Relaxed point defects in GaBeSiN3 (P21)

Each is one defect in a periodic cell, named by the atoms that it adds and removes. Nearby atoms may have rearranged, and its site needn't be the most stable one. Unless it was free, the lattice is the bulk crystal's, which may come from another functional.

One interstitial N atom (Be16Ga16N49Si16, charge -2, atomic moments summing to 0.8 μB), loosely relaxed in r2SCAN:
97
Lattice="0 9.6959 0 -4.4638 4.8479 -7.7482 -7.4422 4.8479 7.7464" pbc="T T T"
Ga -4.447 7.292 -6.865
Ga -4.491 12.179 -6.875
N -4.491 14.096 -6.816
N -4.506 9.223 -6.743
Si -5.939 14.596 -5.995
N -5.952 6.631 -5.905
Si -5.956 9.732 -5.919
N -5.959 11.468 -5.893
N -5.96 13.951 -4.389
N -2.965 4.203 -4.257
Be -5.968 7.255 -4.267
N -6.001 9.11 -4.281
Be -5.961 12.11 -4.273
Si -3.051 7.252 -4.226
Si -3.004 12.116 -4.239
N -3.194 8.996 -4.063
Si -7.413 14.538 -3.597
Be -4.502 4.827 -3.45
N -7.477 11.456 -3.456
N -7.465 16.317 -3.482
N -4.499 6.636 -3.409
Si -7.44 9.681 -3.445
Be -4.557 9.666 -3.376
N -4.476 11.543 -3.416
N -7.381 13.863 -2.079
N -1.487 9.046 -1.977
N -1.501 4.204 -1.872
Be -1.501 2.439 -1.849
N -4.516 4.199 -1.82
Be -7.439 7.303 -1.791
Si -4.525 7.277 -1.777
Be -1.509 7.322 -1.848
N -4.543 9.018 -1.771
N -7.439 9.055 -1.836
Be -7.455 12.174 -1.812
Si -4.501 12.169 -1.79
Ga -8.864 14.586 -1.108
N -5.975 6.75 -0.956
N -3.034 6.801 -0.966
Ga -2.962 9.71 -0.98
N -3.024 11.65 -0.984
N -5.95 11.655 -0.956
N -8.976 16.493 -0.966
Ga -3.006 4.871 -0.887
N -9 11.65 -0.936
Ga -8.932 9.742 -0.836
Ga -5.989 9.737 -0.816
Ga -6.081 14.486 -0.772
N -7.946 13.906 0.309
Ga -3.002 2.447 0.896
Ga -8.944 7.23 0.941
Ga -5.952 7.264 0.921
Ga -2.99 7.32 0.9
N -2.937 9.245 0.925
Ga -5.964 12.211 0.931
N -2.914 4.372 0.985
N -8.905 9.192 1.013
N -5.994 9.204 1.031
Ga -8.909 12.329 0.993
N -5.725 14.098 1.141
Be -10.422 9.739 1.816
Si -7.454 9.735 1.839
Be -4.49 9.733 1.804
Si -7.38 14.527 1.843
Be -4.368 4.891 1.88
N -7.424 6.6 1.882
N -4.441 6.646 1.905
N -10.444 11.471 1.898
N -7.431 11.458 1.891
N -4.473 11.46 1.895
N -10.51 16.365 1.897
Be -10.625 14.626 2.004
N -9.137 14.068 2.068
N -4.436 9.052 3.429
N -4.385 4.183 3.525
Be -7.459 7.235 3.48
Si -4.456 7.269 3.504
N -7.49 9.108 3.468
Be -7.393 12.133 3.492
Si -4.453 12.109 3.497
N -7.257 13.928 3.543
Si -8.936 14.456 4.028
N -8.989 16.291 4.235
Be -5.895 4.815 4.313
N -5.909 6.694 4.317
Si -8.955 9.695 4.267
Be -5.968 9.68 4.263
N -9.006 11.472 4.282
N -5.901 11.51 4.33
N -5.932 4.192 5.936
Si -5.957 7.301 5.948
N -5.979 9.042 5.884
Si -5.959 12.164 5.95
N -7.443 6.806 6.738
N -7.436 11.648 6.747
Ga -7.48 14.571 6.774
Ga -7.457 9.722 6.865

One interstitial N atom (Be16Ga16N49Si16, charge -4, atomic moments summing to 0.6 μB), loosely relaxed in r2SCAN:
97
Lattice="0 9.6959 0 -4.4638 4.8479 -7.7482 -7.4422 4.8479 7.7464" pbc="T T T"
Ga -4.298 7.34 -6.892
Ga -4.492 12.173 -6.876
N -4.487 14.086 -6.836
N -4.514 9.269 -6.713
Si -5.917 14.626 -6.018
N -5.908 6.658 -5.939
Si -5.958 9.74 -5.904
N -5.967 11.48 -5.891
N -5.956 13.964 -4.416
Be -5.964 7.25 -4.281
N -6.014 9.106 -4.271
Be -5.963 12.117 -4.282
N -2.97 4.19 -4.225
Si -3.081 7.235 -4.179
Si -3.003 12.113 -4.218
N -3.269 8.956 -4.024
Si -7.425 14.546 -3.639
N -7.464 11.45 -3.489
N -7.471 16.321 -3.509
Be -4.515 4.825 -3.436
N -4.531 6.613 -3.369
Be -4.578 9.626 -3.353
Si -7.442 9.678 -3.435
N -4.484 11.542 -3.411
N -7.389 13.855 -2.151
N -1.498 9.033 -1.992
Be -1.491 2.425 -1.855
N -1.491 4.199 -1.852
N -4.522 4.194 -1.809
Be -7.445 7.279 -1.789
Si -4.546 7.266 -1.753
Be -1.507 7.32 -1.845
N -7.437 9.033 -1.831
Be -7.449 12.176 -1.842
Si -4.501 12.166 -1.786
N -4.561 9.008 -1.734
Ga -8.845 14.511 -1.071
N -3.046 6.798 -0.951
Ga -2.958 9.712 -0.995
N -8.934 11.609 -1.04
N -5.945 11.652 -0.966
N -3.023 11.65 -0.985
N -8.978 16.453 -0.956
Ga -3.009 4.866 -0.876
N -5.992 6.743 -0.943
Ga -8.93 9.74 -0.837
Ga -6.008 9.748 -0.803
Ga -6.112 14.462 -0.757
N -7.75 13.844 0.24
Ga -2.99 2.449 0.9
Ga -5.952 7.269 0.926
Ga -2.986 7.346 0.903
N -2.931 9.269 0.916
Ga -6.032 12.265 0.916
N -2.906 4.378 0.996
Ga -8.947 7.211 0.954
N -8.917 9.179 1.009
N -6.016 9.22 1.036
Ga -9.046 12.485 0.956
N -5.665 4.428 1.182
Be -10.421 9.725 1.84
Si -7.486 9.772 1.836
Be -4.511 9.755 1.79
Si -7.393 14.518 1.824
Be -4.349 4.902 1.895
N -7.41 6.616 1.879
N -4.43 6.665 1.901
N -7.49 11.488 1.876
N -4.491 11.477 1.876
N -10.524 16.387 1.916
N -10.46 11.394 2.01
Be -10.605 14.616 2.06
N -9.076 14.23 2.165
N -4.447 9.059 3.388
N -4.376 4.184 3.536
Be -7.463 7.224 3.476
Si -4.459 7.274 3.502
N -7.503 9.122 3.462
Si -4.465 12.115 3.481
Be -7.402 12.153 3.475
N -7.225 13.909 3.556
Si -8.962 14.424 3.945
Be -5.967 9.681 4.249
N -8.994 16.289 4.247
Be -5.892 4.801 4.308
N -5.912 6.698 4.301
Si -8.957 9.694 4.285
N -9.018 11.464 4.325
N -5.899 11.499 4.32
N -5.971 9.04 5.84
N -5.922 4.163 5.943
Si -5.952 12.135 5.948
Si -5.933 7.293 5.957
N -7.443 6.781 6.703
Ga -7.484 14.558 6.745
N -7.431 11.633 6.751
Ga -7.424 9.7 6.884

One interstitial Be atom (Be17Ga16N48Si16, charge +2), loosely relaxed in r2SCAN:
97
Lattice="0 9.6959 0 -4.4638 4.8479 -7.7482 -7.4422 4.8479 7.7464" pbc="T T T"
Ga -4.459 7.386 -6.995
Ga -4.441 12.12 -6.852
N -4.475 9.25 -6.759
N -4.487 14.064 -6.741
Si -6.008 14.475 -5.983
N -5.873 6.571 -5.86
Si -5.947 9.742 -5.935
N -5.945 11.472 -5.893
Be -4.497 6.195 -5.02
N -2.934 4.186 -4.271
N -5.986 9.111 -4.305
N -2.897 9.079 -4.265
Be -5.949 12.073 -4.26
Si -2.956 12.084 -4.25
N -5.961 13.961 -4.313
Be -6.106 7.371 -4.224
Si -2.833 7.354 -4.19
N -4.386 6.692 -3.482
Si -7.453 9.694 -3.482
Be -4.457 9.688 -3.466
N -7.468 11.468 -3.467
Si -7.443 14.532 -3.484
N -7.474 16.321 -3.469
Be -4.435 4.647 -3.408
N -4.422 11.521 -3.432
N -1.466 4.198 -1.881
N -7.426 9.042 -1.884
N -4.463 9.021 -1.873
N -1.463 9.047 -1.88
N -7.422 13.891 -1.885
Be -1.473 2.457 -1.831
N -4.458 4.162 -1.823
Be -7.44 7.303 -1.805
Si -4.465 7.293 -1.805
Be -1.453 7.309 -1.799
Be -7.425 12.149 -1.815
Si -4.458 12.122 -1.786
N -5.919 6.782 -1.006
N -2.998 6.788 -0.995
N -8.966 11.646 -0.964
N -5.923 11.625 -0.984
N -2.982 11.634 -0.957
N -8.949 16.493 -0.973
Ga -2.952 4.859 -0.898
Ga -8.911 9.718 -0.909
Ga -5.953 9.702 -0.89
Ga -2.964 9.709 -0.928
Ga -8.913 14.562 -0.899
Ga -5.957 14.552 -0.879
Ga -2.989 2.445 0.906
Ga -8.922 7.287 0.896
Ga -5.943 7.285 0.89
Ga -2.998 7.26 0.887
N -2.978 9.201 0.946
Ga -8.932 12.133 0.895
Ga -5.947 12.131 0.893
N -2.925 4.363 0.976
N -8.896 9.226 0.973
N -5.976 9.213 0.99
N -8.902 14.055 0.983
N -5.97 14.055 0.993
Be -4.474 4.87 1.828
N -7.432 6.607 1.849
Be -10.361 9.642 1.802
Si -7.429 9.722 1.814
Be -4.486 9.717 1.823
Be -10.393 14.589 1.816
Si -7.428 14.568 1.814
N -4.47 6.61 1.88
N -7.449 11.461 1.862
N -4.457 11.462 1.888
N -10.412 16.318 1.887
N -10.512 11.466 1.957
N -7.459 9.098 3.441
N -7.449 13.952 3.448
N -4.423 4.191 3.47
Be -7.422 7.257 3.467
Si -4.453 7.257 3.483
N -4.411 9.04 3.463
Be -7.401 12.108 3.482
Si -4.471 12.111 3.494
Be -5.938 4.835 4.27
N -8.943 6.631 4.284
N -5.91 6.68 4.295
Si -8.904 9.672 4.261
Be -5.939 9.679 4.27
N -8.91 11.465 4.295
N -5.915 11.525 4.307
Si -8.881 14.561 4.271
N -5.944 4.193 5.891
Si -5.939 7.309 5.914
N -5.948 9.042 5.89
Si -5.941 12.157 5.938
N -7.41 6.782 6.722
Ga -7.431 9.747 6.831
N -7.407 11.659 6.763
Ga -7.427 14.552 6.852

One interstitial Be atom (Be17Ga16N48Si16, charge +1, atomic moments summing to 0.6 μB), loosely relaxed in r2SCAN:
97
Lattice="0 9.6959 0 -4.4638 4.8479 -7.7482 -7.4422 4.8479 7.7464" pbc="T T T"
Ga -4.46 7.373 -6.982
Ga -4.442 12.102 -6.864
N -4.48 9.244 -6.763
N -4.464 14.016 -6.803
N -5.892 6.618 -5.859
Si -5.955 9.738 -5.941
N -5.943 11.461 -5.892
Si -5.89 14.509 -5.894
Be -4.502 6.232 -4.995
N -2.9 4.142 -4.271
N -5.995 9.117 -4.302
N -2.894 9.089 -4.268
Be -5.974 12.064 -4.256
Si -2.949 12.071 -4.253
N -6.047 13.849 -4.273
Be -6.104 7.378 -4.225
Si -2.837 7.364 -4.187
Be -4.471 4.657 -3.533
N -4.38 6.764 -3.461
Si -7.461 9.688 -3.479
Be -4.452 9.695 -3.455
N -7.49 11.452 -3.456
Si -7.463 14.501 -3.48
N -7.476 16.305 -3.47
N -4.418 11.51 -3.435
N -4.458 4.178 -1.872
N -1.469 4.194 -1.88
N -7.426 9.038 -1.88
N -1.468 9.042 -1.888
N -7.439 13.889 -1.868
Be -1.478 2.454 -1.83
Be -7.435 7.298 -1.807
Si -4.456 7.319 -1.801
Be -1.456 7.305 -1.801
N -4.454 9.049 -1.845
Be -7.433 12.148 -1.81
Si -4.455 12.139 -1.802
N -5.914 6.789 -1.007
N -2.994 6.804 -0.985
N -8.97 11.639 -0.957
N -5.923 11.638 -0.99
N -2.985 11.647 -0.964
N -8.95 16.493 -0.971
Ga -2.965 4.873 -0.917
Ga -8.915 9.71 -0.898
Ga -5.953 9.716 -0.887
Ga -2.945 9.718 -0.887
Ga -8.92 14.564 -0.89
Ga -5.947 14.555 -0.903
Ga -2.984 2.454 0.904
Ga -8.928 7.297 0.902
Ga -5.939 7.289 0.886
Ga -2.977 7.301 0.901
Ga -8.94 12.131 0.907
Ga -5.944 12.137 0.89
N -2.938 4.379 0.964
N -8.9 9.23 0.982
N -5.968 9.217 0.991
N -2.91 9.231 0.989
N -8.899 14.057 0.984
N -5.967 14.063 0.983
Be -4.464 4.878 1.815
N -7.429 6.61 1.847
Be -10.429 9.654 1.829
Si -7.429 9.721 1.813
Be -4.451 9.719 1.822
Be -10.395 14.584 1.815
Si -7.425 14.57 1.809
N -4.463 6.62 1.879
N -7.443 11.46 1.859
N -4.459 11.465 1.882
N -10.41 16.304 1.883
N -10.495 11.486 1.955
N -7.454 9.098 3.442
N -7.447 13.949 3.442
N -4.424 4.185 3.463
Be -7.424 7.256 3.467
Si -4.463 7.253 3.487
N -4.443 9.036 3.47
Be -7.403 12.102 3.479
Si -4.467 12.102 3.489
Be -5.935 4.826 4.266
N -8.934 6.62 4.285
N -5.917 6.672 4.298
Si -8.91 9.66 4.255
Be -5.944 9.671 4.268
N -8.912 11.46 4.292
N -5.913 11.518 4.302
Si -8.881 14.557 4.269
N -5.938 4.185 5.879
Si -5.943 7.299 5.919
N -5.95 9.032 5.894
Si -5.94 12.149 5.931
N -7.412 6.774 6.726
N -7.404 11.641 6.746
Ga -7.437 9.735 6.829
Ga -7.43 14.534 6.842

One interstitial Ga atom (Be16Ga17N48Si16, charge +3), loosely relaxed in r2SCAN:
97
Lattice="0 9.6959 0 -4.4638 4.8479 -7.7482 -7.4422 4.8479 7.7464" pbc="T T T"
Ga -4.495 7.301 -6.866
Ga -4.498 12.152 -6.864
N -4.52 9.225 -6.757
N -4.519 14.08 -6.767
N -5.989 6.634 -5.89
Si -5.978 9.742 -5.935
N -5.979 11.476 -5.902
Si -5.967 14.593 -5.94
N -2.986 4.208 -4.296
Be -5.965 7.289 -4.269
Si -3.075 7.291 -4.258
N -6.005 9.13 -4.301
N -2.972 9.064 -4.282
Be -5.979 12.132 -4.286
Si -3.03 12.129 -4.276
N -6.018 13.971 -4.314
Be -4.509 4.856 -3.48
N -7.464 6.652 -3.46
Si -7.434 9.743 -3.48
Be -4.509 9.715 -3.475
N -7.5 11.51 -3.471
N -4.473 11.549 -3.458
Si -7.455 14.559 -3.494
N -4.497 6.705 -3.442
N -4.5 4.222 -1.863
N -1.517 4.206 -1.874
N -7.454 9.077 -1.881
N -4.5 9.07 -1.855
N -1.512 9.062 -1.901
N -7.464 13.921 -1.895
Be -1.522 2.476 -1.808
Be -7.444 7.339 -1.803
Si -4.504 7.338 -1.809
Be -1.569 7.323 -1.768
Be -7.464 12.182 -1.841
Si -4.492 12.184 -1.84
N -5.964 6.842 -0.983
N -3.052 6.823 -0.965
N -8.98 11.657 -0.973
N -5.959 11.665 -1.03
N -3.052 11.666 -0.975
N -8.975 16.502 -0.99
Ga -3.008 4.893 -0.894
Ga -8.959 9.734 -0.942
Ga -5.98 9.746 -0.894
Ga -2.999 9.742 -0.916
Ga -8.94 14.575 -0.903
Ga -5.986 14.623 -0.928
Ga -5.958 12.265 0.748
Ga -2.993 2.463 0.877
Ga -9.005 7.284 0.881
Ga -5.959 7.304 0.889
Ga -3.003 7.301 0.899
N -8.994 9.217 0.93
Ga -8.988 12.161 0.875
N -2.99 4.383 0.983
N -2.958 9.238 0.956
N -6.007 9.257 1.034
N -8.911 14.081 0.976
N -6.004 14.13 0.985
Si -7.568 9.628 1.745
Be -4.476 4.924 1.811
N -7.477 6.678 1.84
Be -4.373 9.638 1.766
Be -10.487 9.737 1.812
N -7.373 11.405 1.815
Be -10.473 14.587 1.819
Si -7.471 14.654 1.777
N -4.499 6.653 1.885
N -10.443 11.489 1.888
N -4.559 11.495 1.929
N -10.468 16.321 1.871
Be -5.89 10.808 2.625
N -7.507 9.155 3.432
N -7.501 14.106 3.448
N -4.436 4.259 3.477
Be -7.485 7.244 3.483
Si -4.485 7.269 3.489
N -4.477 9.081 3.456
Si -4.357 12.229 3.528
Ga -7.578 12.232 3.568
Be -5.958 4.914 4.284
N -5.952 6.72 4.309
Si -9.011 9.66 4.273
N -9.103 11.452 4.338
N -5.873 11.516 4.261
Si -9.014 14.614 4.272
N -9.017 16.366 4.275
Be -5.977 9.498 4.36
N -5.992 4.186 5.854
N -5.991 9.033 5.933
Si -5.993 7.3 5.959
Si -5.965 12.155 5.965
N -7.447 11.65 6.722
N -7.454 6.791 6.754
Ga -7.48 14.565 6.849
Ga -7.494 9.723 6.871

One interstitial Ga atom (Be16Ga17N48Si16, charge +1), loosely relaxed in r2SCAN:
97
Lattice="0 9.6959 0 -4.4638 4.8479 -7.7482 -7.4422 4.8479 7.7464" pbc="T T T"
Ga -4.457 12.144 -6.857
Ga -4.457 7.282 -6.837
N -4.463 14.062 -6.754
N -4.478 9.21 -6.749
Si -5.968 9.706 -5.987
N -5.977 11.423 -5.973
Si -5.946 14.525 -5.869
N -5.944 6.595 -5.848
N -2.582 4.183 -4.429
Be -6.308 11.967 -4.442
N -6.457 13.619 -4.421
Be -5.968 7.337 -4.287
Si -2.833 7.462 -4.269
N -5.998 9.144 -4.33
N -2.879 9.192 -4.3
Si -2.872 12.149 -4.285
Ga -4.161 5.29 -4.105
N -4.333 7.042 -3.466
Si -7.481 9.656 -3.51
Be -4.47 9.678 -3.502
N -7.57 11.408 -3.463
N -4.422 11.754 -3.46
Si -7.617 14.496 -3.5
N -7.481 16.282 -3.49
Be -5.143 13.394 -3.44
N -1.468 4.239 -1.902
N -7.424 9.027 -1.913
N -4.454 9.142 -1.858
N -1.459 9.073 -1.898
N -7.472 13.894 -1.888
Be -1.455 2.492 -1.813
N -4.539 4.148 -1.843
Be -7.438 7.299 -1.842
Be -1.449 7.336 -1.819
Si -4.44 7.411 -1.789
Be -7.464 12.148 -1.824
Si -4.436 12.115 -1.727
Ga -2.991 4.892 -0.954
N -5.907 6.828 -1.032
N -3.004 6.826 -1.001
Ga -8.902 9.732 -0.95
N -5.942 11.641 -0.997
N -8.966 11.657 -0.978
N -2.963 11.67 -0.96
N -8.95 16.506 -0.988
Ga -5.977 9.729 -0.903
Ga -2.928 9.749 -0.899
Ga -8.946 14.582 -0.892
Ga -5.999 14.604 -0.907
Ga -2.974 2.433 0.924
N -2.961 4.362 0.924
Ga -8.917 7.322 0.872
Ga -5.945 7.306 0.869
Ga -3.008 7.327 0.871
N -2.941 9.248 0.939
N -8.825 9.251 0.909
Ga -8.915 12.159 0.883
Ga -5.944 12.171 0.88
N -5.954 9.227 0.956
N -8.897 14.089 0.973
N -5.985 14.094 0.968
Be -10.265 9.712 1.705
Be -4.475 4.885 1.793
N -7.433 6.643 1.843
Be -4.485 9.732 1.79
Si -7.385 9.753 1.792
N -7.423 11.488 1.847
Be -10.397 14.629 1.797
Si -7.433 14.603 1.802
N -4.481 6.631 1.871
N -10.405 11.499 1.932
N -4.483 11.47 1.869
N -10.407 16.349 1.867
N -4.443 4.177 3.439
N -7.362 9.142 3.428
N -7.446 13.981 3.431
Be -7.408 7.288 3.471
Si -4.531 7.264 3.48
N -4.582 9.052 3.466
Be -7.397 12.145 3.466
Si -4.473 12.1 3.476
Si -8.769 9.737 4.249
Be -5.954 4.835 4.264
N -8.915 6.663 4.294
N -5.957 6.674 4.312
Be -5.961 9.692 4.265
N -8.907 11.528 4.276
N -5.923 11.546 4.301
Si -8.867 14.602 4.264
N -5.953 4.202 5.886
Si -5.967 7.315 5.94
N -5.972 9.048 5.902
Si -5.95 12.164 5.93
N -7.416 6.804 6.778
N -7.408 11.654 6.759
Ga -7.444 9.729 6.874
Ga -7.436 14.571 6.862

One interstitial Ga atom (Be16Ga17N48Si16, charge +2, atomic moments summing to 0.6 μB), loosely relaxed in r2SCAN:
97
Lattice="0 9.6959 0 -4.4638 4.8479 -7.7482 -7.4422 4.8479 7.7464" pbc="T T T"
Ga -4.494 7.306 -6.87
Ga -4.494 12.154 -6.868
N -4.516 9.232 -6.772
N -4.515 14.082 -6.768
N -5.987 6.633 -5.894
Si -5.976 9.741 -5.946
N -5.978 11.476 -5.906
Si -5.973 14.59 -5.941
N -3.019 4.202 -4.289
Be -5.964 7.277 -4.272
Si -3.076 7.28 -4.265
N -6.001 9.123 -4.312
N -2.97 9.054 -4.291
Be -5.98 12.126 -4.286
Si -3.04 12.125 -4.278
N -6.007 13.967 -4.314
Be -4.514 4.842 -3.486
N -7.459 6.64 -3.46
Si -7.427 9.74 -3.483
Be -4.504 9.703 -3.484
N -7.484 11.495 -3.47
N -4.478 11.537 -3.459
Si -7.458 14.535 -3.5
N -4.496 6.696 -3.448
N -4.501 4.208 -1.86
N -1.537 4.202 -1.857
N -7.461 9.067 -1.895
N -4.49 9.057 -1.877
N -1.513 9.058 -1.896
N -7.465 13.915 -1.89
Be -1.531 2.474 -1.802
Be -7.442 7.331 -1.804
Si -4.503 7.327 -1.817
Be -1.57 7.317 -1.761
Be -7.469 12.177 -1.842
Si -4.495 12.17 -1.84
N -5.96 6.817 -1.005
N -3.054 6.822 -0.959
N -5.961 11.648 -1.035
N -8.981 11.672 -0.979
N -3.058 11.656 -0.969
N -8.972 16.519 -0.977
Ga -3.017 4.893 -0.885
Ga -8.933 9.747 -0.896
Ga -5.98 9.716 -0.913
Ga -3.009 9.731 -0.9
Ga -8.957 14.587 -0.925
Ga -5.99 14.61 -0.933
Ga -5.96 12.257 0.739
Ga -3.005 2.455 0.886
Ga -8.978 7.33 0.899
Ga -5.959 7.28 0.871
Ga -3.014 7.314 0.911
N -5.98 9.189 0.936
Ga -8.982 12.171 0.872
N -2.988 4.378 0.983
N -2.978 9.247 0.974
N -8.909 9.254 0.978
N -8.924 14.096 0.963
N -6.011 14.123 0.982
Be -4.477 4.917 1.811
N -7.471 6.665 1.842
Be -4.479 9.642 1.802
Be -10.449 9.74 1.811
Si -7.422 9.655 1.834
N -7.389 11.455 1.817
Be -10.461 14.594 1.802
Si -7.481 14.651 1.773
N -4.497 6.63 1.882
N -10.444 11.49 1.88
N -4.558 11.521 1.938
N -10.459 16.331 1.866
Be -5.932 11.009 2.696
N -4.427 4.274 3.475
Be -7.507 7.245 3.485
Si -4.473 7.251 3.488
N -7.594 9.037 3.474
N -4.427 9.018 3.464
Si -4.338 12.249 3.539
N -7.512 14.115 3.454
Ga -7.602 12.25 3.595
Be -6.001 9.49 4.215
Be -5.951 4.924 4.3
N -5.945 6.703 4.307
Si -9.031 9.621 4.276
N -9.111 11.431 4.339
N -5.861 11.606 4.294
Si -9.026 14.612 4.278
N -9.041 16.353 4.288
N -5.979 4.218 5.888
Si -5.988 7.317 5.94
N -5.992 9.051 5.875
Si -5.955 12.187 5.976
N -7.453 6.806 6.746
N -7.443 11.659 6.721
Ga -7.483 9.726 6.841
Ga -7.48 14.582 6.853

One interstitial Si atom (Be16Ga16N48Si17, charge +4), loosely relaxed in r2SCAN:
97
Lattice="0 9.6959 0 -4.4638 4.8479 -7.7482 -7.4422 4.8479 7.7464" pbc="T T T"
Ga -4.496 12.218 -7.05
Ga -4.451 7.17 -6.892
N -4.44 9.17 -6.761
N -4.467 14.066 -6.775
Si -6.01 9.619 -5.981
Si -5.953 14.561 -5.954
N -5.941 6.597 -5.908
N -5.885 11.41 -5.887
Be -4.599 11.195 -4.967
N -2.886 4.18 -4.294
Si -2.95 7.143 -4.26
Be -5.945 7.195 -4.278
N -2.903 8.995 -4.316
N -5.94 9.102 -4.33
Be -6.224 12.25 -4.253
N -5.994 13.936 -4.324
Si -2.806 12.163 -4.154
Be -4.463 4.799 -3.481
N -4.416 6.644 -3.454
Si -7.443 9.662 -3.504
N -7.487 11.451 -3.489
N -4.342 11.505 -3.461
Si -7.458 14.529 -3.502
N -7.461 16.298 -3.488
Be -4.467 9.517 -3.411
N -4.458 4.153 -1.89
N -1.465 4.16 -1.903
Be -1.482 7.269 -1.85
N -7.41 9.019 -1.91
N -4.444 8.99 -1.855
N -1.464 9.006 -1.897
N -7.418 13.867 -1.903
Be -1.451 2.429 -1.797
Be -7.404 7.284 -1.847
Si -4.454 7.254 -1.808
Be -7.43 12.128 -1.827
Si -4.46 12.127 -1.796
Ga -2.961 4.842 -0.951
N -5.918 6.759 -1.008
N -2.976 6.764 -0.984
N -8.942 11.621 -1.002
N -5.918 11.605 -1.023
N -2.986 11.616 -1.006
Ga -8.902 14.552 -0.983
N -8.969 16.465 -0.981
Ga -8.9 9.689 -0.938
Ga -5.948 9.681 -0.901
Ga -2.95 9.691 -0.915
Ga -5.945 14.536 -0.917
Ga -8.88 7.311 0.841
Ga -2.993 2.388 0.872
N -2.943 4.33 0.921
Ga -5.939 7.262 0.866
Ga -3.019 7.28 0.868
Ga -8.898 12.033 0.856
Ga -5.929 12.101 0.867
N -8.896 9.202 0.957
N -5.962 9.181 0.968
N -2.922 9.188 0.952
N -8.918 14.04 0.961
N -5.976 14.031 0.96
Be -4.474 4.847 1.803
N -7.457 6.583 1.838
Be -10.387 9.695 1.789
Si -7.407 9.693 1.796
Be -4.468 9.696 1.806
N -7.418 11.43 1.833
Si -10.377 14.452 1.788
Si -7.381 14.553 1.81
N -4.462 6.586 1.866
N -10.405 11.449 1.859
N -4.462 11.435 1.859
N -10.53 16.229 1.959
N -4.404 4.17 3.437
N -4.423 9.018 3.448
N -7.438 9.072 3.425
Be -7.404 12.067 3.446
N -7.446 13.91 3.417
Be -7.383 7.241 3.465
Si -4.482 7.243 3.469
Si -4.446 12.083 3.46
Be -5.909 4.807 4.25
Si -8.869 9.67 4.244
Be -5.924 9.658 4.235
N -8.879 6.576 4.283
N -5.917 6.644 4.282
N -8.936 11.437 4.261
N -5.904 11.499 4.271
Si -8.839 14.499 4.276
N -5.941 4.167 5.867
Si -5.934 7.275 5.907
N -5.936 9.008 5.864
Si -5.934 12.133 5.882
N -7.4 6.779 6.736
N -7.406 11.594 6.695
Ga -7.426 9.679 6.769
Ga -7.42 14.562 6.808

One interstitial Si atom (Be16Ga16N48Si17, charge +3, atomic moments summing to 0.6 μB), loosely relaxed in r2SCAN:
97
Lattice="0 9.6959 0 -4.4638 4.8479 -7.7482 -7.4422 4.8479 7.7464" pbc="T T T"
Ga -4.489 12.215 -7.036
Ga -4.45 7.154 -6.903
N -4.456 9.12 -6.837
N -4.47 14.067 -6.776
Si -5.956 14.556 -5.952
N -5.94 6.587 -5.907
Si -5.944 9.63 -5.942
N -5.886 11.426 -5.89
Be -4.555 11.12 -4.993
N -2.886 4.193 -4.296
Si -2.944 7.138 -4.257
Be -5.958 7.195 -4.275
N -5.998 9.031 -4.307
N -2.868 8.954 -4.286
Be -6.169 12.225 -4.253
N -5.993 13.932 -4.318
Si -2.818 12.175 -4.168
Be -4.461 4.806 -3.473
N -4.414 6.634 -3.452
Be -4.477 9.534 -3.481
Si -7.452 9.643 -3.504
N -7.477 11.442 -3.493
N -4.345 11.532 -3.462
Si -7.46 14.52 -3.499
N -7.472 16.286 -3.484
N -4.453 4.164 -1.874
N -1.47 4.156 -1.912
N -7.423 9.018 -1.901
N -4.445 8.998 -1.879
N -1.461 9.005 -1.89
N -7.425 13.867 -1.895
Be -1.453 2.425 -1.807
Be -7.412 7.281 -1.843
Si -4.451 7.263 -1.816
Be -1.479 7.266 -1.848
Be -7.427 12.127 -1.827
Si -4.454 12.134 -1.806
N -5.916 6.765 -1.01
N -2.976 6.768 -0.985
N -8.942 11.631 -0.994
N -5.913 11.609 -1.027
N -2.985 11.621 -1.003
Ga -8.912 14.549 -0.95
N -8.961 16.465 -0.981
Ga -2.951 4.843 -0.926
Ga -8.903 9.701 -0.931
Ga -5.944 9.681 -0.917
Ga -2.957 9.694 -0.922
Ga -5.947 14.542 -0.915
Ga -8.884 7.319 0.847
Ga -2.982 2.409 0.879
N -2.916 4.344 0.947
Ga -5.935 7.266 0.866
Ga -3.001 7.276 0.875
N -2.928 9.19 0.949
Ga -8.913 12.068 0.872
Ga -5.931 12.108 0.862
N -8.889 9.215 0.955
N -5.96 9.189 0.963
N -5.993 14.036 0.96
N -8.973 14.063 0.999
Be -4.464 4.846 1.804
N -7.449 6.59 1.834
Be -10.385 9.698 1.791
Si -7.407 9.705 1.79
Be -4.462 9.7 1.798
N -7.421 11.442 1.833
Si -7.41 14.557 1.81
N -4.458 6.586 1.862
N -10.408 11.438 1.863
N -4.461 11.44 1.855
Si -10.5 14.501 1.853
N -10.473 16.299 1.921
N -4.423 4.165 3.441
N -4.42 9.012 3.443
N -7.437 9.074 3.417
Be -7.405 12.071 3.448
N -7.441 13.917 3.422
Be -7.384 7.237 3.457
Si -4.47 7.236 3.466
Si -4.451 12.078 3.46
Be -5.914 4.803 4.246
Si -8.868 9.668 4.242
Be -5.921 9.654 4.232
N -8.888 6.576 4.275
N -5.91 6.643 4.28
N -8.928 11.429 4.266
N -5.907 11.496 4.274
Si -8.844 14.491 4.277
N -5.939 4.162 5.87
Si -5.932 7.275 5.904
N -5.929 9.007 5.853
Si -5.93 12.128 5.889
N -7.398 6.764 6.721
N -7.402 11.589 6.699
Ga -7.426 9.667 6.759
Ga -7.419 14.553 6.808
